Relaxed structures from a DFT study of Pb on Si's site at the Frank partial of interstitial type in Si (Fd-3m)

They can include metastable forms and reference structures, such as a clean host or a free molecule. Learned potentials proposed many of the starting structures, and made any amorphous part.

The defect in the dipole's cell (PbSi623, charge +2), relaxed in r2SCAN:
624
Lattice="20.0514 -20.3168 -0.0005 20.2121 20.3168 -0.0013 0 0 15.3992" pbc="T T T"
Si 25.362 -12.388 0.023
Si 18.645 -9.762 0.018
Si 14.123 -9.158 0.003
Si 20.892 -9.017 0.039
Si 14.137 -6.768 0.042
Si 25.558 6.8 0.037
Si 18.801 9.016 0.036
Si 25.578 9.19 -0.001
Si 21.048 9.768 0.014
Si 14.34 12.392 0.019
Si 25.374 -10.044 0.058
Si 27.663 -9.519 0.1
Si 27.656 -7.134 0.114
Si 20.91 -6.669 0.077
Si 29.928 -6.564 0.127
Si 23.187 -5.992 0.096
Si 16.37 -5.898 0.065
Si 23.219 -3.623 0.132
Si 16.382 -3.519 0.115
Si 11.802 -2.816 0.119
Si 18.659 -2.739 0.124
Si 21.033 2.749 0.121
Si 27.909 3.09 0.089
Si 23.309 3.536 0.109
Si 16.453 3.601 0.136
Si 23.327 5.917 0.061
Si 16.497 5.976 0.097
Si 9.777 6.56 0.13
Si 18.776 6.665 0.075
Si 12.046 7.135 0.116
Si 12.04 9.518 0.099
Si 14.327 10.048 0.057
Si 29.949 -4.166 0.17
Si 25.502 -2.934 0.151
Si 25.31 -0.549 0.236
Si 18.704 -0.367 0.185
Si 20.977 0.377 0.183
Si 14.166 2.891 0.164
Si 9.762 4.16 0.177
Si 14.175 0.471 0.274
Si 11.915 -0.299 0.422
Pb 27.773 0.379 0.486
Si 8.305 -1.343 1.472
Si 31.37 1.332 1.474
Si 6.018 -1.135 1.599
Si 33.663 1.146 1.603
Si 35.863 -1.956 1.738
Si 33.756 -1.118 1.657
Si 5.963 1.129 1.666
Si 3.854 1.963 1.742
Si 37.818 1.981 1.733
Si 22.093 18.349 1.734
Si 19.944 19.16 1.75
Si 19.753 -19.145 1.755
Si 17.565 -15.995 1.837
Si 6.386 -4.768 1.84
Si 8.505 -3.639 1.839
Si 31.193 3.643 1.833
Si 33.31 4.781 1.839
Si 22.134 16.008 1.834
Si 24.121 -16.053 1.874
Si 19.76 -15.201 1.857
Si 13.083 -13.207 1.869
Si 26.444 -13.246 1.947
Si 19.755 -12.87 1.899
Si 15.266 -12.232 1.889
Si 21.99 -12.141 1.922
Si 15.274 -9.874 1.926
Si 10.811 -9.569 1.892
Si 17.501 -9.019 1.947
Si 10.858 -7.191 1.889
Si 33.337 -4.74 1.899
Si 35.635 -4.256 1.868
Si 6.368 4.744 1.903
Si 28.84 7.23 1.89
Si 22.195 9.031 1.943
Si 28.887 9.605 1.893
Si 24.42 9.893 1.922
Si 17.709 12.148 1.917
Si 24.43 12.249 1.885
Si 19.944 12.88 1.895
Si 13.261 13.249 1.945
Si 26.613 13.223 1.865
Si 19.939 15.211 1.852
Si 28.742 -10.438 2.028
Si 22.009 -9.806 1.961
Si 24.287 -9.182 1.986
Si 31.006 -7.5 2.038
Si 24.306 -6.819 2.019
Si 17.517 -6.657 1.987
Si 26.59 -6.201 2.042
Si 12.98 -6.032 1.97
Si 19.778 -5.884 2.006
Si 12.969 -3.596 2.034
Si 19.809 -3.52 2.046
Si 15.228 -2.739 2.047
Si 24.471 2.753 2.032
Si 19.882 3.527 2.044
Si 26.72 3.67 2.044
Si 19.916 5.89 2.003
Si 26.705 6.092 1.984
Si 13.111 6.203 2.045
Si 22.177 6.669 1.983
Si 15.392 6.821 2.019
Si 8.7 7.496 2.04
Si 15.413 9.184 1.983
Si 17.689 9.812 1.958
Si 10.962 10.437 2.028
Si 26.621 -3.793 2.079
Si 22.095 -2.79 2.063
Si 22.094 -0.411 2.131
Si 17.566 0.42 2.119
Si 17.595 2.796 2.063
Si 10.794 3.153 2.135
Si 13.074 3.796 2.08
Si 28.92 -3.202 2.158
Si 15.302 -0.343 2.172
Si 24.354 0.35 2.176
Si 10.881 0.716 2.42
Si 28.924 -0.816 2.609
Si 8.831 -0.074 3.335
Si 30.939 0.08 3.386
Si 5.04 -1.925 3.546
Si 34.653 1.937 3.547
Si 32.588 -1.595 3.594
Si 2.884 -1.155 3.649
Si 36.809 1.17 3.648
Si 7.163 1.596 3.584
Si 20.766 -18.338 3.682
Si 36.85 -1.145 3.664
Si 2.853 1.159 3.668
Si 18.937 18.349 3.681
Si 20.835 -15.996 3.777
Si 23.053 -15.257 3.802
Si 16.471 -15.229 3.768
Si 16.433 -12.907 3.81
Si 23.08 -12.942 3.844
Si 18.645 -12.098 3.827
Si 11.957 -10.231 3.817
Si 9.71 -6.54 3.803
Si 5.184 -4.216 3.755
Si 9.73 -4.149 3.788
Si 32.262 -3.88 3.822
Si 7.446 3.884 3.824
Si 29.973 4.169 3.781
Si 34.514 4.229 3.754
Si 29.991 6.562 3.8
Si 32.125 7.721 3.796
Si 27.739 10.258 3.818
Si 21.053 12.109 3.824
Si 27.786 12.621 3.796
Si 16.622 12.949 3.84
Si 23.264 12.921 3.806
Si 23.227 15.243 3.765
Si 16.649 15.263 3.796
Si 18.866 16.007 3.773
Si 25.362 -12.389 3.873
Si 25.374 -10.044 3.909
Si 18.649 -9.757 3.868
Si 27.662 -9.519 3.95
Si 14.117 -9.166 3.853
Si 20.898 -9.008 3.889
Si 14.135 -6.774 3.892
Si 20.922 -6.657 3.927
Si 23.201 -5.97 3.946
Si 16.368 -5.9 3.916
Si 23.327 5.914 3.911
Si 16.497 5.976 3.946
Si 18.776 6.665 3.925
Si 25.551 6.815 3.901
Si 18.801 9.016 3.886
Si 25.574 9.2 3.858
Si 12.04 9.518 3.95
Si 21.048 9.768 3.865
Si 14.327 10.047 3.907
Si 14.34 12.391 3.871
Si 27.658 -7.135 3.965
Si 29.934 -6.579 3.987
Si 29.951 -4.189 4.043
Si 23.242 -3.595 3.984
Si 16.38 -3.521 3.966
Si 25.529 -2.887 4.011
Si 11.801 -2.816 3.969
Si 18.657 -2.74 3.975
Si 18.695 -0.368 4.041
Si 20.964 0.377 4.044
Si 21.035 2.749 3.972
Si 27.903 2.835 3.958
Si 14.167 2.891 4.014
Si 23.316 3.53 3.956
Si 16.453 3.601 3.986
Si 9.762 4.16 4.026
Si 9.777 6.56 3.98
Si 12.045 7.135 3.966
Si 25.523 -0.468 4.11
Si 14.175 0.471 4.124
Si 11.915 -0.299 4.272
Si 27.787 0.304 4.312
Si 8.304 -1.343 5.321
Si 6.017 -1.135 5.449
Si 31.422 1.36 5.352
Si 33.767 -1.116 5.525
Si 5.962 1.129 5.516
Si 33.703 1.148 5.468
Si 19.753 -19.144 5.604
Si 35.87 -1.956 5.598
Si 3.853 1.962 5.592
Si 37.817 1.981 5.583
Si 22.092 18.35 5.584
Si 19.943 19.161 5.602
Si 24.121 -16.054 5.723
Si 17.565 -15.994 5.687
Si 19.76 -15.2 5.707
Si 13.085 -13.205 5.718
Si 19.756 -12.869 5.748
Si 15.267 -12.23 5.738
Si 10.809 -9.575 5.74
Si 10.858 -7.195 5.737
Si 6.385 -4.766 5.69
Si 33.338 -4.739 5.749
Si 35.636 -4.256 5.72
Si 8.504 -3.639 5.689
Si 31.196 3.658 5.686
Si 33.314 4.785 5.688
Si 28.839 7.214 5.733
Si 28.887 9.594 5.739
Si 24.428 12.253 5.738
Si 19.943 12.88 5.745
Si 26.612 13.225 5.715
Si 19.939 15.211 5.702
Si 22.133 16.01 5.684
Si 26.444 -13.246 5.797
Si 21.991 -12.14 5.771
Si 15.275 -9.873 5.775
Si 22.011 -9.805 5.811
Si 24.288 -9.179 5.835
Si 17.503 -9.017 5.796
Si 17.519 -6.656 5.836
Si 12.979 -6.034 5.819
Si 6.367 4.743 5.752
Si 26.718 6.053 5.815
Si 22.177 6.667 5.833
Si 22.195 9.03 5.793
Si 15.413 9.184 5.834
Si 17.689 9.812 5.808
Si 24.417 9.898 5.777
Si 17.71 12.147 5.767
Si 13.261 13.25 5.796
Si 28.742 -10.439 5.878
Si 31.008 -7.507 5.894
Si 24.309 -6.816 5.868
Si 26.591 -6.199 5.892
Si 19.781 -5.881 5.855
Si 26.627 -3.791 5.926
Si 12.968 -3.598 5.884
Si 19.812 -3.518 5.895
Si 22.1 -2.787 5.912
Si 15.226 -2.739 5.897
Si 24.47 2.749 5.889
Si 17.595 2.795 5.913
Si 19.884 3.528 5.894
Si 26.729 3.612 5.874
Si 13.074 3.796 5.929
Si 19.915 5.891 5.853
Si 13.111 6.201 5.894
Si 15.391 6.821 5.868
Si 8.699 7.496 5.89
Si 10.963 10.432 5.881
Si 28.907 -3.148 5.984
Si 22.123 -0.411 5.964
Si 15.298 -0.344 6.024
Si 17.562 0.419 5.972
Si 24.392 0.352 6.009
Si 10.793 3.153 5.985
Si 28.818 -0.704 6.296
Si 10.879 0.717 6.269
Si 8.83 -0.073 7.184
Si 30.872 0.083 7.198
Si 5.04 -1.924 7.397
Si 32.543 -1.586 7.431
Si 7.162 1.596 7.434
Si 34.672 1.942 7.411
Si 20.766 -18.338 7.533
Si 2.884 -1.155 7.5
Si 36.856 -1.144 7.522
Si 2.853 1.159 7.519
Si 36.823 1.171 7.505
Si 18.941 18.348 7.536
Si 20.835 -15.996 7.627
Si 16.472 -15.226 7.618
Si 5.183 -4.214 7.605
Si 9.73 -4.151 7.636
Si 29.968 4.169 7.633
Si 34.516 4.233 7.606
Si 29.988 6.561 7.649
Si 32.123 7.72 7.644
Si 27.786 12.616 7.643
Si 23.226 15.247 7.615
Si 16.65 15.263 7.647
Si 18.868 16.007 7.624
Si 23.053 -15.256 7.651
Si 16.434 -12.905 7.659
Si 23.081 -12.942 7.693
Si 25.362 -12.388 7.722
Si 18.646 -12.096 7.677
Si 11.957 -10.232 7.666
Si 18.65 -9.756 7.717
Si 14.117 -9.166 7.702
Si 20.899 -9.007 7.738
Si 14.136 -6.774 7.741
Si 9.709 -6.542 7.651
Si 32.258 -3.876 7.667
Si 7.445 3.884 7.674
Si 25.562 6.789 7.737
Si 18.8 9.016 7.736
Si 25.58 9.184 7.699
Si 21.047 9.768 7.714
Si 27.74 10.251 7.663
Si 21.052 12.109 7.674
Si 14.342 12.392 7.721
Si 16.623 12.949 7.69
Si 23.261 12.927 7.656
Si 25.375 -10.044 7.757
Si 27.663 -9.518 7.799
Si 27.657 -7.135 7.813
Si 20.923 -6.656 7.776
Si 29.926 -6.559 7.825
Si 23.203 -5.969 7.795
Si 16.369 -5.9 7.765
Si 23.244 -3.593 7.833
Si 16.382 -3.521 7.814
Si 11.8 -2.816 7.818
Si 18.659 -2.74 7.823
Si 21.037 2.748 7.821
Si 27.896 2.832 7.812
Si 23.316 3.53 7.809
Si 16.452 3.601 7.835
Si 23.329 5.911 7.761
Si 16.496 5.976 7.796
Si 9.777 6.558 7.83
Si 18.774 6.666 7.774
Si 12.046 7.131 7.816
Si 12.042 9.511 7.799
Si 14.327 10.047 7.757
Si 29.942 -4.158 7.871
Si 25.531 -2.884 7.859
Si 18.709 -0.368 7.885
Si 20.986 0.376 7.883
Si 14.165 2.891 7.864
Si 9.761 4.16 7.876
Si 25.518 -0.461 7.965
Si 14.17 0.471 7.973
Si 11.911 -0.299 8.121
Si 27.776 0.312 8.128
Si 8.305 -1.343 9.171
Si 31.395 1.356 9.178
Si 6.018 -1.135 9.299
Si 33.681 1.149 9.307
Si 35.847 -1.953 9.442
Si 33.737 -1.115 9.361
Si 5.962 1.129 9.366
Si 3.853 1.962 9.442
Si 37.824 1.982 9.439
Si 22.095 18.35 9.437
Si 19.758 -19.144 9.457
Si 17.568 -15.993 9.536
Si 6.385 -4.767 9.538
Si 8.504 -3.639 9.538
Si 31.194 3.656 9.534
Si 33.311 4.787 9.537
Si 22.134 16.009 9.536
Si 19.947 19.161 9.455
Si 24.121 -16.054 9.573
Si 19.762 -15.199 9.556
Si 13.084 -13.204 9.566
Si 26.444 -13.247 9.646
Si 19.757 -12.868 9.598
Si 15.267 -12.23 9.587
Si 21.991 -12.14 9.62
Si 15.275 -9.873 9.624
Si 10.809 -9.574 9.588
Si 17.503 -9.017 9.645
Si 10.858 -7.195 9.586
Si 33.335 -4.737 9.595
Si 35.634 -4.255 9.567
Si 6.367 4.743 9.602
Si 28.838 7.216 9.582
Si 22.194 9.03 9.641
Si 28.887 9.596 9.587
Si 24.418 9.898 9.615
Si 17.71 12.147 9.618
Si 24.429 12.253 9.581
Si 19.944 12.879 9.595
Si 26.613 13.224 9.562
Si 13.259 13.252 9.643
Si 19.94 15.21 9.553
Si 28.742 -10.441 9.726
Si 22.011 -9.805 9.66
Si 24.288 -9.18 9.684
Si 31.007 -7.507 9.728
Si 24.308 -6.816 9.717
Si 17.519 -6.656 9.686
Si 26.591 -6.201 9.74
Si 12.979 -6.034 9.668
Si 19.781 -5.881 9.703
Si 12.968 -3.598 9.732
Si 19.812 -3.518 9.744
Si 15.226 -2.739 9.745
Si 24.47 2.749 9.742
Si 19.882 3.528 9.741
Si 26.73 3.611 9.729
Si 19.915 5.891 9.701
Si 26.718 6.053 9.666
Si 13.111 6.201 9.745
Si 22.176 6.668 9.68
Si 15.391 6.821 9.718
Si 8.699 7.495 9.739
Si 15.413 9.183 9.683
Si 17.689 9.812 9.658
Si 10.963 10.432 9.723
Si 26.627 -3.793 9.772
Si 28.909 -3.151 9.828
Si 22.099 -2.788 9.76
Si 22.122 -0.411 9.815
Si 17.561 0.42 9.812
Si 17.594 2.795 9.761
Si 10.793 3.153 9.835
Si 13.074 3.796 9.78
Si 15.298 -0.344 9.869
Si 24.39 0.352 9.865
Si 28.819 -0.706 10.103
Si 10.88 0.716 10.12
Si 8.831 -0.074 11.035
Si 30.861 0.094 11.043
Si 5.043 -1.926 11.247
Si 32.528 -1.583 11.28
Si 7.163 1.596 11.284
Si 34.657 1.941 11.252
Si 20.769 -18.338 11.385
Si 2.888 -1.155 11.351
Si 36.845 -1.144 11.363
Si 2.855 1.159 11.37
Si 36.811 1.171 11.351
Si 18.933 18.349 11.382
Si 20.835 -15.996 11.477
Si 23.053 -15.257 11.501
Si 16.474 -15.226 11.465
Si 16.434 -12.904 11.508
Si 23.079 -12.943 11.543
Si 18.646 -12.097 11.526
Si 11.957 -10.229 11.515
Si 9.71 -6.54 11.5
Si 5.184 -4.216 11.455
Si 9.73 -4.15 11.486
Si 32.257 -3.877 11.516
Si 7.446 3.884 11.524
Si 29.971 4.175 11.48
Si 34.518 4.234 11.451
Si 29.99 6.566 11.497
Si 32.125 7.724 11.493
Si 25.574 9.2 11.541
Si 27.739 10.257 11.51
Si 21.054 12.108 11.523
Si 27.786 12.621 11.492
Si 16.621 12.95 11.539
Si 23.265 12.921 11.505
Si 23.228 15.242 11.465
Si 16.649 15.264 11.494
Si 18.866 16.007 11.473
Si 25.361 -12.391 11.571
Si 25.373 -10.047 11.606
Si 18.649 -9.757 11.567
Si 27.66 -9.523 11.648
Si 14.118 -9.165 11.552
Si 20.898 -9.008 11.587
Si 14.135 -6.773 11.59
Si 20.921 -6.658 11.625
Si 23.201 -5.972 11.644
Si 16.368 -5.901 11.614
Si 23.326 5.916 11.608
Si 16.497 5.976 11.646
Si 18.776 6.665 11.624
Si 25.551 6.814 11.572
Si 18.801 9.015 11.586
Si 12.04 9.518 11.648
Si 21.048 9.768 11.563
Si 14.327 10.047 11.606
Si 14.34 12.391 11.568
Si 27.655 -7.141 11.66
Si 29.929 -6.581 11.663
Si 29.946 -4.194 11.701
Si 23.241 -3.597 11.681
Si 16.38 -3.521 11.663
Si 25.529 -2.891 11.705
Si 11.801 -2.816 11.668
Si 18.656 -2.741 11.671
Si 18.693 -0.369 11.728
Si 20.96 0.377 11.719
Si 21.032 2.749 11.669
Si 27.903 2.832 11.665
Si 14.166 2.891 11.713
Si 23.311 3.533 11.657
Si 16.453 3.6 11.684
Si 9.762 4.16 11.726
Si 9.777 6.559 11.679
Si 12.045 7.135 11.666
Si 25.52 -0.469 11.815
Si 14.175 0.471 11.823
Si 11.915 -0.299 11.971
Si 27.788 0.293 11.952
Si 8.306 -1.343 13.022
Si 31.388 1.371 13.028
Si 6.02 -1.135 13.149
Si 33.737 -1.112 13.203
Si 5.964 1.128 13.217
Si 33.675 1.153 13.156
Si 19.752 -19.145 13.305
Si 35.847 -1.953 13.289
Si 3.855 1.963 13.293
Si 37.816 1.981 13.285
Si 22.094 18.349 13.284
Si 19.945 19.16 13.299
Si 24.121 -16.053 13.423
Si 17.564 -15.994 13.386
Si 19.759 -15.201 13.406
Si 13.088 -13.198 13.415
Si 19.754 -12.87 13.448
Si 15.269 -12.228 13.436
Si 10.81 -9.57 13.437
Si 10.858 -7.191 13.436
Si 6.386 -4.768 13.389
Si 33.336 -4.741 13.441
Si 35.634 -4.255 13.416
Si 8.505 -3.64 13.388
Si 31.204 3.673 13.38
Si 33.321 4.793 13.385
Si 28.84 7.228 13.427
Si 28.886 9.605 13.435
Si 24.431 12.249 13.434
Si 19.944 12.879 13.444
Si 26.614 13.223 13.413
Si 19.94 15.21 13.402
Si 22.134 16.008 13.384
Si 26.444 -13.246 13.497
Si 21.99 -12.143 13.47
Si 15.275 -9.871 13.474
Si 22.008 -9.808 13.51
Si 24.285 -9.185 13.533
Si 17.502 -9.018 13.495
Si 17.517 -6.657 13.535
Si 12.98 -6.032 13.518
Si 26.709 3.669 13.541
Si 6.368 4.744 13.452
Si 26.705 6.09 13.495
Si 22.177 6.669 13.531
Si 22.195 9.031 13.492
Si 15.413 9.184 13.533
Si 17.689 9.812 13.508
Si 24.421 9.893 13.47
Si 17.71 12.147 13.467
Si 13.259 13.249 13.492
Si 28.741 -10.439 13.577
Si 31.004 -7.499 13.584
Si 24.303 -6.824 13.566
Si 26.586 -6.211 13.588
Si 19.778 -5.884 13.553
Si 26.623 -3.806 13.615
Si 12.969 -3.597 13.583
Si 19.807 -3.521 13.592
Si 22.093 -2.793 13.607
Si 15.228 -2.739 13.596
Si 22.084 -0.414 13.645
Si 17.594 2.796 13.612
Si 24.462 2.755 13.592
Si 19.882 3.527 13.592
Si 13.074 3.796 13.629
Si 19.916 5.89 13.552
Si 13.111 6.203 13.594
Si 15.392 6.821 13.568
Si 8.7 7.496 13.59
Si 10.962 10.437 13.577
Si 28.918 -3.208 13.65
Si 15.301 -0.343 13.721
Si 17.566 0.42 13.667
Si 24.335 0.351 13.678
Si 10.794 3.153 13.685
Si 28.921 -0.813 13.813
Si 10.881 0.716 13.969
Si 8.832 -0.074 14.885
Si 30.878 0.054 14.862
Si 5.041 -1.926 15.096
Si 32.555 -1.598 15.132
Si 7.165 1.596 15.134
Si 34.652 1.939 15.103
Si 20.767 -18.338 15.232
Si 2.885 -1.156 15.198
Si 36.849 -1.144 15.209
Si 2.853 1.159 15.218
Si 36.808 1.171 15.201
Si 18.936 18.349 15.229
Si 20.835 -15.996 15.327
Si 16.47 -15.229 15.317
Si 5.184 -4.216 15.304
Si 9.731 -4.15 15.337
Si 34.514 4.231 15.305
Si 30.012 4.253 15.328
Si 32.139 7.745 15.344
Si 27.787 12.618 15.344
Si 23.227 15.243 15.315
Si 16.648 15.264 15.344
Si 18.866 16.007 15.322
Si 23.053 -15.256 15.351
Si 16.431 -12.908 15.359
Si 23.08 -12.942 15.393
Si 18.643 -12.101 15.377
Si 11.963 -10.214 15.366
Si 9.71 -6.541 15.351
Si 32.265 -3.886 15.366
Si 7.446 3.885 15.374
Si 30.006 6.618 15.35
Si 27.741 10.253 15.364
Si 21.054 12.109 15.373
Si 16.621 12.949 15.388
Si 23.265 12.922 15.355
